Relaxed crystal structures

ScAl (Pbam), relaxed in r2SCAN:
{"group": "Pbam", "cell": {"a": 5.035, "b": 9.894, "c": 3.114}, "sites": [["Sc", "4g", 0.182, 0.1379, 0], ["Al", "4h", 0.1746, 0.3952, 0.5]]}

ScAl (R-3m), relaxed in r2SCAN:
{"group": "R-3m", "cell": {"a": 5.417, "c": 46.268}, "sites": [["Sc", "6c", 0, 0, 0.344], ["Sc", "6c", 0, 0, 0.409], ["Sc", "6c", 0, 0, 0.4705], ["Sc", "6c", 0, 0, 0.1062], ["Sc", "6c", 0, 0, 0.2261], ["Al", "3a", 0, 0, 0], ["Al", "18h", 0.498, 0.502, 0.3812], ["Al", "9d", 0.5, 0, 0.5]]}

ScAl (Pm-3m), relaxed in r2SCAN:
{"group": "Pm-3m", "cell": {"a": 10.129}, "sites": [["Sc", "1b", 0.5, 0.5, 0.5], ["Sc", "6e", 0.3271, 0, 0], ["Sc", "12i", 0, 0.3333, 0.3333], ["Sc", "8g", 0.328, 0.328, 0.328], ["Al", "1a", 0, 0, 0], ["Al", "8g", 0.1613, 0.1613, 0.1613], ["Al", "12j", 0.5, 0.1626, 0.1626], ["Al", "6f", 0.1771, 0.5, 0.5]]}

ScAl (Pm-3m), relaxed in PBEsol:
{"group": "Pm-3m", "cell": {"a": 10.057}, "sites": [["Sc", "1b", 0.5, 0.5, 0.5], ["Sc", "6e", 0.326, 0, 0], ["Sc", "12i", 0, 0.3338, 0.3338], ["Sc", "8g", 0.3284, 0.3284, 0.3284], ["Al", "1a", 0, 0, 0], ["Al", "8g", 0.1629, 0.1629, 0.1629], ["Al", "12j", 0.5, 0.1624, 0.1624], ["Al", "6f", 0.177, 0.5, 0.5]]}

ScZn (Pm-3m), relaxed in r2SCAN:
{"group": "Pm-3m", "cell": {"a": 10}, "sites": [["Sc", "1b", 0.5, 0.5, 0.5], ["Sc", "6e", 0.3252, 0, 0], ["Sc", "12i", 0, 0.3368, 0.3368], ["Sc", "8g", 0.3237, 0.3237, 0.3237], ["Zn", "1a", 0, 0, 0], ["Zn", "8g", 0.1599, 0.1599, 0.1599], ["Zn", "12j", 0.5, 0.1606, 0.1606], ["Zn", "6f", 0.1877, 0.5, 0.5]]}

ScAl (P4mm), relaxed in r2SCAN:
{"group": "P4mm", "cell": {"a": 10.123, "c": 6.793}, "sites": [["Sc", "1a", 0, 0, 0.5], ["Sc", "1b", 0.5, 0.5, 0.2734], ["Sc", "4e", 0.3339, 0, 0.0216], ["Sc", "4e", 0.328, 0, 0.514], ["Sc", "4d", 0.3297, 0.3297, 1.0063], ["Sc", "4d", 0.3252, 0.3252, 0.5266], ["Al", "1a", 0, 0, 0.0331], ["Al", "1b", 0.5, 0.5, 0.7579], ["Al", "4d", 0.163, 0.163, 0.2547], ["Al", "4d", 0.1529, 0.1529, 0.7799], ["Al", "4f", 0.178, 0.5, 0.2688], ["Al", "4f", 0.1583, 0.5, 0.7641]]}

ScAl (P4), relaxed in r2SCAN:
{"group": "P4", "cell": {"a": 11.976, "c": 7.007}, "sites": [["Sc", "1a", 0, 0, 0.485], ["Sc", "1b", 0.5, 0.5, 0.1831], ["Sc", "4d", 0.2214, 0.8535, -0.0697], ["Sc", "4d", 0.2301, 0.8484, 0.4278], ["Sc", "4d", 0.3811, 0.0783, -0.0514], ["Sc", "4d", 0.3845, 0.0781, 0.4139], ["Sc", "4d", 0.462, 0.6958, 0.9155], ["Sc", "4d", 0.463, 0.697, 0.4443], ["Al", "1a", 0, 0, -0.0961], ["Al", "1b", 0.5, 0.5, 0.678], ["Al", "4d", 0.1699, 0.0346, 0.1847], ["Al", "4d", 0.2035, 0.0424, 0.6801], ["Al", "4d", 0.717, 0.3468, 0.1784], ["Al", "4d", 0.7393, 0.3399, 0.6829], ["Al", "4d", 0.8784, 0.5803, 0.176], ["Al", "4d", 0.8954, 0.576, 0.6849]]}

ScAl (I-4m2), relaxed in PBEsol:
{"group": "I-4m2", "cell": {"a": 14.258, "c": 6.692}, "sites": [["Sc", "2b", 0, 0, 0.5], ["Sc", "2c", 0, 0.5, 0.25], ["Sc", "8g", 0.1665, 0.1665, 0], ["Sc", "8g", 0.3349, 0.3349, 0], ["Sc", "8i", 0.3261, 0, 0.4954], ["Sc", "8i", 0.3292, 0, 0.0049], ["Al", "2a", 0, 0, 0], ["Al", "2d", 0, 0.5, 0.75], ["Al", "8i", 0.1584, 0, 0.2403], ["Al", "8i", 0.1599, 0, 0.7596], ["Al", "8h", 0.1629, 0.6629, 0.25], ["Al", "8h", 0.3318, 0.8318, 0.25]]}

ScAl (I-4), relaxed in r2SCAN:
{"group": "I-4", "cell": {"a": 17.313, "c": 6.686}, "sites": [["Sc", "2b", 0, 0, 0.5], ["Sc", "2c", 0, 0.5, 0.25], ["Sc", "8g", 0.1927, 0.0428, -0.0045], ["Sc", "8g", 0.189, 0.0424, 0.5027], ["Sc", "8g", 0.1475, 0.2292, 0.0007], ["Sc", "8g", 0.1471, 0.2274, 0.4984], ["Sc", "8g", 0.9191, 0.3824, 0.9935], ["Sc", "8g", 0.9174, 0.3834, 0.5062], ["Al", "2a", 0, 0, 0], ["Al", "2d", 0, 0.5, 0.75], ["Al", "8g", 0.0711, 0.11, 0.2363], ["Al", "8g", 0.0694, 0.1119, 0.7629], ["Al", "8g", 0.1872, 0.5327, 0.2456], ["Al", "8g", 0.195, 0.5335, 0.7543], ["Al", "8g", 0.1609, 0.7312, 0.2507], ["Al", "8g", 0.1611, 0.7326, 0.75]]}
